Relaxed structures from a DFT study of randomly placed Ni vacancies in NiSi (Pnma); 3.1 per 100 lattice sites, or 6% of the Ni sites

They can include metastable forms, forms that only their symmetry keeps from distorting, and reference structures, such as a clean host or a free molecule. Many lattices were held, and may come from another functional. Learned potentials proposed many of the starting structures, and made any amorphous part.

A periodic cell (90 Ni and 96 Si atoms), relaxed in PBEsol with the lattice free:
186
Lattice="0.0131 6.5802 -11.1055 -10.2317 -6.5765 -5.5386 -10.2333 6.5648 5.5556" pbc="T T T"
Ni -10.212 -0.815 -14.864
Si -11.853 0.803 -14.325
Si -13.676 2.462 -13.398
Si -8.534 2.322 -13.318
Ni -10.18 0.814 -12.796
Ni -15.297 4.095 -12.828
Ni -10.147 4.089 -12.812
Ni -7.658 4.053 -12.175
Ni -12.736 0.786 -12.13
Ni -12.72 4.108 -12.117
Si -6.034 5.615 -11.655
Si -6.055 2.578 -11.597
Si -11.112 -0.835 -11.52
Si -11.134 2.455 -11.535
Si -16.28 5.714 -11.536
Si -11.114 5.739 -11.545
Si -4.202 4.134 -10.79
Si -9.206 0.855 -10.658
Si -14.437 0.798 -10.628
Si -14.442 4.09 -10.63
Si -9.248 4.05 -10.564
Ni -12.841 -0.852 -10.055
Ni -12.832 5.742 -10.061
Ni -7.69 5.685 -10.074
Ni -2.583 5.739 -10.076
Ni -7.698 -0.711 -10.035
Ni -12.836 2.452 -10.043
Ni -17.926 5.711 -10.014
Ni -10.241 -4.056 -9.372
Ni -10.235 -0.87 -9.372
Ni -15.398 2.446 -9.351
Ni -10.295 2.442 -9.362
Ni -5.129 2.515 -9.425
Ni -5.167 5.706 -9.379
Ni -10.254 5.771 -9.35
Ni -15.397 5.75 -9.331
Si -6.796 1.034 -8.9
Si -11.849 -2.466 -8.757
Si -11.852 0.782 -8.782
Si -6.801 3.975 -8.846
Si -11.863 4.117 -8.769
Si -1.602 4.103 -8.8
Si -6.74 7.349 -8.751
Si -11.896 7.405 -8.775
Si -17 7.382 -8.695
Si -17.005 4.122 -8.631
Si -13.719 -0.838 -7.86
Si -8.572 -0.828 -7.856
Si -8.585 2.508 -7.908
Si -3.457 2.487 -7.889
Si -3.487 5.715 -7.888
Si -13.696 5.765 -7.859
Si -13.7 2.447 -7.85
Si -8.553 5.892 -7.816
Si -8.543 8.883 -7.818
Si -13.746 9.116 -7.805
Si -18.75 5.766 -7.684
Ni -10.158 -2.481 -7.252
Ni -15.318 0.811 -7.288
Ni -10.162 0.834 -7.279
Ni -5.118 0.944 -7.309
Ni -15.273 4.113 -7.265
Ni -10.172 4.122 -7.274
Ni -5.104 4.05 -7.288
Ni -10.201 7.393 -7.266
Ni -5.042 7.394 -7.277
Ni -15.282 7.474 -7.269
Ni -10.159 10.655 -7.276
Ni -12.73 -2.474 -6.568
Ni -7.607 -2.452 -6.571
Ni -12.727 0.804 -6.578
Ni -7.637 0.844 -6.628
Ni -12.751 4.119 -6.577
Ni -2.492 4.119 -6.59
Ni -7.646 4.185 -6.615
Ni -12.739 7.398 -6.581
Ni -7.632 10.598 -6.606
Ni -12.678 10.713 -6.598
Si -16.531 5.801 -6.255
Si -6.032 -0.762 -6.06
Si -6.087 5.78 -6.067
Si -11.126 -4.12 -5.968
Si -11.109 -0.815 -5.986
Si -16.318 2.507 -6.048
Si -11.145 2.475 -6.002
Si -11.133 5.75 -5.969
Si -11.12 9.022 -5.979
Si -6.075 8.991 -6.034
Si -11.084 12.333 -5.984
Si -6.2 2.501 -5.879
Si -19.348 4.124 -5.195
Si -9.116 7.377 -5.179
Si -14.437 -2.489 -5.086
Si -14.445 0.826 -5.1
Si -9.239 0.883 -5.051
Si -4.197 0.864 -5.146
Si -14.502 4.149 -5.098
Si -4.221 4.101 -5.121
Si -14.486 7.381 -5.12
Si -9.3 10.67 -5.071
Si -9.272 -5.759 -5.048
Si -9.272 -2.461 -5.037
Si -9.274 4.069 -5.044
Ni -12.827 -4.12 -4.488
Ni -7.689 -4.089 -4.454
Ni -12.837 -0.841 -4.509
Ni -7.686 -0.77 -4.498
Ni -17.943 2.414 -4.482
Ni -12.856 2.493 -4.504
Ni -2.589 2.476 -4.513
Ni -7.695 5.643 -4.471
Ni -12.88 5.755 -4.521
Ni -12.838 9.041 -4.527
Ni -7.694 9.092 -4.471
Ni -10.241 -4.125 -3.769
Ni -15.394 -0.84 -3.817
Ni -10.266 -0.801 -3.804
Ni -5.161 -0.75 -3.848
Ni -5.128 2.45 -3.808
Ni -15.411 2.466 -3.819
Ni -10.314 2.458 -3.813
Ni -5.184 5.734 -3.825
Ni -15.447 5.789 -3.819
Ni -10.242 5.798 -3.815
Ni -10.224 8.983 -3.811
Si -6.783 0.94 -3.282
Si -6.778 3.953 -3.27
Si -17.002 4.13 -3.267
Si -6.785 7.372 -3.272
Si -11.844 -2.473 -3.213
Si -6.635 -2.42 -3.151
Si -16.987 0.788 -3.203
Si -11.906 0.82 -3.23
Si -1.616 0.83 -3.226
Si -11.883 4.144 -3.228
Si -11.862 7.388 -3.249
Si -8.59 2.444 -2.388
Si -13.705 -0.846 -2.313
Si -8.571 -0.84 -2.308
Si -3.517 -0.847 -2.3
Si -3.454 2.443 -2.298
Si -18.792 2.464 -2.292
Si -13.73 2.461 -2.301
Si -8.568 5.737 -2.285
Si -13.774 5.78 -2.32
Si -8.547 9.155 -2.239
Ni -15.306 0.782 -1.714
Ni -10.194 0.816 -1.737
Ni -5.086 0.762 -1.727
Ni -15.325 4.094 -1.718
Ni -10.192 4.098 -1.73
Ni -5.077 4.082 -1.739
Ni -10.163 7.399 -1.738
Ni -10.164 10.683 -1.731
Ni -12.734 7.394 -1.056
Ni -7.633 7.439 -1.054
Ni -17.848 0.81 -1.01
Ni -12.753 0.805 -1.026
Ni -7.62 0.819 -1.035
Ni -2.502 0.804 -1.024
Ni -12.77 4.129 -1.033
Ni -7.632 4.058 -1.032
Si -6.055 5.741 -0.487
Si -11.143 5.752 -0.458
Si -11.128 9.048 -0.455
Si -16.266 2.443 -0.431
Si -6.022 2.427 -0.439
Si -11.167 2.459 -0.447
Si -9.3 0.799 0.444
Si -14.443 0.8 0.48
Si -4.209 0.793 0.475
Si -14.464 4.121 0.489
Si -9.305 4.074 0.48
Si -9.322 7.396 0.461
Ni -12.842 5.759 1.044
Ni -7.722 5.758 1.034
Ni -7.714 2.435 1.054
Ni -12.86 2.475 1.058
Ni -10.273 5.738 1.743
Ni -15.402 2.45 1.753
Ni -10.274 2.426 1.757
Ni -5.161 2.45 1.753
Si -11.868 4.103 2.324
Si -6.771 4.102 2.308
Si -8.586 5.72 3.259
Ni -10.157 7.397 3.831

A periodic cell (90 Ni and 96 Si atoms), relaxed in PBEsol with the lattice free:
186
Lattice="0.0062 -0.0001 -11.0267 -10.1579 -9.9626 0.0056 -10.1711 9.9766 0.0057" pbc="T T T"
Si -9.27 -5.841 -10.671
Si -19.313 0.861 -10.652
Si -9.269 7.521 -10.582
Si -14.304 -5.703 -10.49
Si -9.229 -2.517 -10.545
Si -4.167 -2.503 -10.545
Si -14.274 0.744 -10.54
Si -9.233 0.823 -10.54
Si -4.165 0.869 -10.536
Si -14.325 4.096 -10.543
Si -9.248 4.165 -10.545
Si -14.106 -2.436 -10.369
Ni -7.658 -7.462 -9.981
Ni -12.747 -7.372 -9.991
Ni -7.651 -4.204 -10.009
Ni -17.856 -0.822 -9.963
Ni -7.646 -0.84 -9.985
Ni -2.588 -0.819 -9.998
Ni -12.742 2.397 -9.978
Ni -7.664 2.504 -9.99
Ni -12.751 5.81 -9.988
Ni -7.689 5.872 -9.988
Ni -10.214 -7.459 -9.328
Ni -10.194 -4.188 -9.34
Ni -5.104 -4.19 -9.31
Ni -15.318 -4.074 -9.293
Ni -10.165 -0.852 -9.295
Ni -15.342 -0.819 -9.294
Ni -5.12 -0.824 -9.303
Ni -15.282 2.434 -9.299
Ni -10.214 2.485 -9.298
Ni -5.131 2.53 -9.3
Ni -10.221 5.831 -9.312
Ni -10.218 9.191 -9.311
Si -11.82 -2.509 -8.911
Si -11.827 -5.685 -8.76
Si -6.681 -2.525 -8.761
Si -11.795 0.688 -8.797
Si -1.635 0.882 -8.785
Si -11.807 4.125 -8.75
Si -6.68 -5.843 -8.722
Si -16.916 -2.456 -8.675
Si -16.905 0.839 -8.72
Si -6.697 0.843 -8.745
Si -6.727 4.193 -8.75
Si -11.787 7.495 -8.744
Si -13.577 -0.83 -7.934
Si -8.554 -7.455 -7.815
Si -8.509 -4.187 -7.81
Si -13.637 -4.095 -7.833
Si -18.718 -0.807 -7.756
Si -8.496 -0.848 -7.78
Si -3.442 -0.824 -7.796
Si -13.633 2.437 -7.754
Si -8.527 2.507 -7.794
Si -3.449 2.522 -7.791
Si -13.605 5.806 -7.784
Si -8.562 5.842 -7.783
Ni -10.119 -2.524 -7.288
Ni -10.098 0.823 -7.256
Ni -10.128 -9.125 -7.235
Ni -10.124 -5.793 -7.231
Ni -5.017 -2.51 -7.231
Ni -15.223 -2.361 -7.171
Ni -15.225 0.728 -7.187
Ni -5.028 0.845 -7.229
Ni -15.182 4.137 -7.214
Ni -10.124 4.159 -7.232
Ni -5.046 4.183 -7.241
Ni -10.137 7.505 -7.197
Ni -12.664 -2.467 -6.583
Ni -7.545 -2.523 -6.556
Ni -2.502 0.846 -6.552
Ni -12.665 -5.768 -6.539
Ni -7.568 -5.85 -6.515
Ni -17.758 -2.467 -6.501
Ni -12.652 0.787 -6.545
Ni -7.556 0.843 -6.544
Ni -17.754 0.863 -6.531
Ni -12.657 4.142 -6.536
Ni -7.577 4.187 -6.542
Ni -12.665 7.483 -6.532
Si -11.088 -7.451 -5.987
Si -5.983 -4.184 -5.971
Si -11.074 -4.127 -5.974
Si -11.025 -0.857 -6.023
Si -5.984 -0.835 -5.99
Si -0.928 -0.814 -5.965
Si -16.142 2.46 -5.97
Si -11.073 2.468 -6.007
Si -5.989 2.52 -5.987
Si -11.071 5.825 -5.959
Si -5.987 5.862 -5.993
Si -16.329 -0.794 -5.651
Si -9.225 -2.513 -5.07
Si -14.347 -5.751 -5.03
Si -9.245 -5.844 -4.999
Si -4.175 -2.508 -5.021
Si -14.323 -2.381 -5.005
Si -14.346 0.705 -5.002
Si -19.419 0.805 -5.031
Si -9.233 0.833 -5.038
Si -4.165 0.862 -5.019
Si -14.336 4.113 -5.008
Si -9.242 4.191 -5.029
Si -9.239 7.56 -4.952
Ni -12.756 -7.389 -4.459
Ni -7.665 -4.19 -4.455
Ni -12.71 -0.83 -4.516
Ni -7.658 -0.844 -4.472
Ni -2.61 -0.823 -4.461
Ni -12.738 2.481 -4.486
Ni -7.663 2.527 -4.47
Ni -12.764 5.802 -4.463
Ni -7.667 5.911 -4.459
Ni -12.731 -4.179 -4.448
Ni -17.826 2.395 -4.423
Ni -10.214 -7.502 -3.793
Ni -5.134 -4.186 -3.774
Ni -15.272 -4.057 -3.78
Ni -10.194 -4.141 -3.788
Ni -10.182 -0.86 -3.802
Ni -5.139 -0.835 -3.785
Ni -15.289 2.405 -3.777
Ni -10.186 2.505 -3.798
Ni -5.15 2.536 -3.791
Ni -10.213 5.829 -3.766
Ni -10.242 9.194 -3.756
Si -16.75 0.56 -3.402
Si -16.778 -2.298 -3.347
Si -11.745 0.821 -3.256
Si -6.706 -5.88 -3.228
Si -11.775 -2.492 -3.235
Si -6.732 -2.526 -3.208
Si -6.714 0.842 -3.234
Si -1.695 0.877 -3.228
Si -11.79 4.141 -3.223
Si -6.708 4.23 -3.229
Si -11.817 7.484 -3.219
Si -11.648 -5.801 -3.084
Si -13.708 -0.809 -2.468
Si -8.543 -0.862 -2.254
Si -3.473 -0.82 -2.257
Si -18.657 -0.626 -2.304
Si -13.584 2.437 -2.29
Si -8.521 2.509 -2.269
Si -3.484 2.536 -2.281
Si -13.619 5.798 -2.259
Si -8.509 5.876 -2.263
Si -8.541 -7.556 -2.24
Si -8.59 -4.254 -2.208
Si -13.595 -4.078 -2.248
Ni -10.144 -9.059 -1.719
Ni -10.131 -2.568 -1.676
Ni -5.033 -2.515 -1.718
Ni -15.192 -2.422 -1.701
Ni -15.18 0.787 -1.728
Ni -10.1 0.811 -1.711
Ni -5.042 0.851 -1.716
Ni -15.183 4.089 -1.717
Ni -10.107 4.163 -1.715
Ni -5.042 4.243 -1.7
Ni -10.114 7.512 -1.741
Ni -17.738 -2.346 -1.076
Ni -12.679 -2.33 -1.068
Ni -12.642 0.731 -1.072
Ni -7.544 -5.922 -1.047
Ni -12.695 -5.784 -1.035
Ni -7.562 -2.523 -1.023
Ni -7.566 0.836 -1.031
Ni -2.506 0.871 -1.021
Ni -12.654 4.12 -1.023
Ni -7.563 4.188 -1.019
Ni -12.668 7.491 -1.024
Si -11.07 -7.314 -0.543
Si -5.975 -4.208 -0.491
Si -5.984 -0.835 -0.48
Si -0.913 -0.792 -0.492
Si -16.179 2.384 -0.485
Si -11.08 2.463 -0.475
Si -5.98 2.536 -0.472
Si -11.085 5.829 -0.49
Si -16.161 -4.042 -0.447
Si -16.176 -0.77 -0.448
Si -11.103 -0.845 -0.366
Si -11.306 -4.107 -0.349

A periodic cell (90 Ni and 96 Si atoms), relaxed in PBEsol with the lattice free:
186
Lattice="5.1284 0.0001 -11.0943 10.2496 6.5577 5.5437 5.1304 -13.1256 0.0013" pbc="T T T"
Si 6.045 -2.441 -10.646
Ni 7.675 -7.453 -10.052
Ni 7.666 -4.099 -10.069
Ni 7.648 -0.814 -10.043
Ni 10.206 -10.671 -9.394
Ni 10.215 -7.427 -9.37
Ni 10.208 -4.088 -9.371
Ni 5.127 -0.804 -9.35
Si 13.733 -9.023 -8.766
Si 8.637 -5.777 -8.813
Si 8.623 -2.456 -8.776
Si 8.589 0.843 -8.765
Si 8.721 -9.059 -8.654
Si 11.827 -10.596 -7.874
Si 6.776 -7.4 -7.871
Si 6.799 -4.115 -7.876
Si 11.855 -4.105 -7.862
Si 11.849 -7.473 -7.788
Si 6.804 -0.782 -7.805
Si 11.924 -0.816 -7.823
Ni 10.298 -5.832 -7.259
Ni 15.41 -5.818 -7.254
Ni 5.207 -2.441 -7.28
Ni 10.291 0.784 -7.257
Ni 5.179 0.878 -7.26
Ni 15.431 -8.964 -7.249
Ni 10.286 -2.392 -7.248
Ni 12.91 -9.089 -6.589
Ni 7.7 -9.049 -6.578
Ni 7.771 -5.757 -6.594
Ni 12.84 -5.729 -6.588
Ni 7.753 -2.485 -6.59
Ni 12.868 -2.516 -6.57
Ni 7.743 0.925 -6.586
Ni 12.868 0.874 -6.577
Ni 12.861 4.046 -6.619
Si 9.348 -7.535 -6.064
Si 9.379 -10.546 -6.037
Si 14.478 -4.151 -5.992
Si 9.371 -4.124 -6.012
Si 4.251 -0.795 -5.994
Si 14.433 -0.812 -6.022
Si 9.407 2.479 -5.975
Si 14.492 2.468 -5.99
Si 14.315 -7.386 -5.864
Si 9.177 -0.79 -5.877
Si 14.309 5.746 -5.91
Si 5.998 -9.046 -5.065
Si 11.223 -9.002 -5.116
Si 16.378 -5.799 -5.056
Si 6.075 -5.721 -5.115
Si 11.169 -2.472 -5.079
Si 16.279 -2.496 -5.066
Si 16.322 0.793 -5.084
Si 11.195 0.859 -5.077
Si 11.253 4.162 -5.051
Si 11.196 -5.803 -5.025
Si 6.108 -2.414 -5.035
Si 6.109 0.813 -5.029
Ni 7.637 -10.657 -4.516
Ni 7.631 -7.424 -4.512
Ni 12.76 -4.164 -4.498
Ni 7.664 -4.059 -4.501
Ni 17.93 -4.122 -4.495
Ni 2.534 -0.809 -4.506
Ni 12.764 -0.828 -4.501
Ni 7.668 2.48 -4.485
Ni 12.798 2.532 -4.486
Ni 10.219 -10.644 -3.8
Ni 10.141 -7.422 -3.841
Ni 15.355 -7.391 -3.818
Ni 5.089 -7.347 -3.837
Ni 5.084 -4.114 -3.804
Ni 10.185 -4.106 -3.801
Ni 15.323 -4.146 -3.808
Ni 5.056 -0.799 -3.823
Ni 10.245 -0.797 -3.822
Ni 15.32 -0.831 -3.817
Ni 10.206 2.494 -3.793
Ni 15.354 2.464 -3.814
Si 13.709 -8.919 -3.294
Si 13.686 -5.881 -3.314
Si 18.88 -5.827 -3.294
Si 8.602 -2.344 -3.313
Si 8.61 0.747 -3.312
Si 13.752 4.22 -3.276
Si 8.579 -9.052 -3.203
Si 8.57 -5.756 -3.244
Si 3.487 -2.451 -3.218
Si 13.725 -2.498 -3.241
Si 13.733 0.844 -3.243
Si 3.471 0.857 -3.223
Si 11.889 -7.385 -2.481
Si 6.823 -0.822 -2.485
Si 17.067 -7.381 -2.385
Si 6.692 -10.641 -2.278
Si 6.716 -7.451 -2.282
Si 6.768 -4.111 -2.29
Si 11.883 -4.119 -2.3
Si 17.026 -4.128 -2.33
Si 1.627 -0.804 -2.312
Si 11.907 -0.802 -2.298
Si 6.792 2.471 -2.288
Si 11.908 2.484 -2.301
Ni 15.407 -5.782 -1.78
Ni 15.437 0.826 -1.757
Ni 10.305 -9.016 -1.723
Ni 5.166 -5.811 -1.726
Ni 10.279 -5.771 -1.744
Ni 15.417 -2.485 -1.739
Ni 5.197 -2.422 -1.742
Ni 10.284 -2.443 -1.75
Ni 5.204 0.802 -1.744
Ni 10.281 0.868 -1.733
Ni 10.274 4.082 -1.738
Ni 12.846 -8.957 -1.069
Ni 12.842 -5.803 -1.054
Ni 7.739 -2.418 -1.054
Ni 7.739 0.774 -1.076
Ni 7.764 -9.041 -1.042
Ni 7.73 -5.781 -1.039
Ni 18.024 -5.742 -1.048
Ni 12.862 -2.458 -1.041
Ni 2.621 -2.435 -1.032
Ni 2.618 0.823 -1.041
Ni 12.874 0.831 -1.032
Ni 12.887 4.134 -1.041
Si 9.366 -10.684 -0.469
Si 4.221 -7.528 -0.526
Si 14.431 -4.152 -0.502
Si 4.226 -4.1 -0.493
Si 9.306 -4.1 -0.5
Si 14.462 -0.815 -0.476
Si 14.481 2.485 -0.463
Si 9.352 -7.396 -0.419
Si 14.467 -7.398 -0.449
Si 4.233 -0.797 -0.43
Si 9.347 -0.799 -0.449
Si 9.175 2.475 -0.388
Si 6.041 -12.315 0.432
Si 6.022 -9.04 0.363
Si 16.312 -5.774 0.406
Si 11.187 0.818 0.449
Si 11.175 4.115 0.433
Si 11.224 -9.065 0.498
Si 6.03 -5.757 0.463
Si 11.184 -5.756 0.454
Si 11.155 -2.46 0.455
Si 6.064 -2.431 0.458
Si 6.115 0.865 0.485
Ni 7.645 -10.655 1.019
Ni 7.621 -7.41 1.05
Ni 7.635 -4.115 1.034
Ni 12.773 -4.052 1.039
Ni 12.773 2.472 1.043
Ni 12.771 -7.443 1.059
Ni 12.785 -0.878 1.056
Ni 7.656 -0.768 1.065
Ni 15.321 -7.376 1.736
Ni 15.316 -4.175 1.699
Ni 10.176 -4.123 1.712
Ni 10.197 -0.803 1.739
Ni 5.045 2.456 1.717
Ni 10.236 2.464 1.71
Ni 10.208 -7.381 1.758
Ni 5.083 -0.794 1.754
Si 8.588 3.977 2.245
Si 8.578 -5.769 2.334
Si 13.698 -5.749 2.295
Si 8.594 -2.457 2.311
Si 13.722 0.803 2.31
Si 8.581 0.952 2.259
Si 13.885 -2.475 2.427
Si 6.754 2.449 3.128
Si 11.855 -4.112 3.199
Si 11.899 -0.838 3.231
Si 11.931 -7.38 3.269
Si 11.901 2.468 3.254
Ni 15.386 -5.745 3.82
Ni 10.286 -2.467 3.814
Ni 10.291 0.822 3.798
Ni 10.268 4.132 3.811
Ni 12.871 -5.684 4.496
Ni 12.824 -2.506 4.501
Ni 12.873 0.803 4.512
Si 14.486 -4.005 5.015
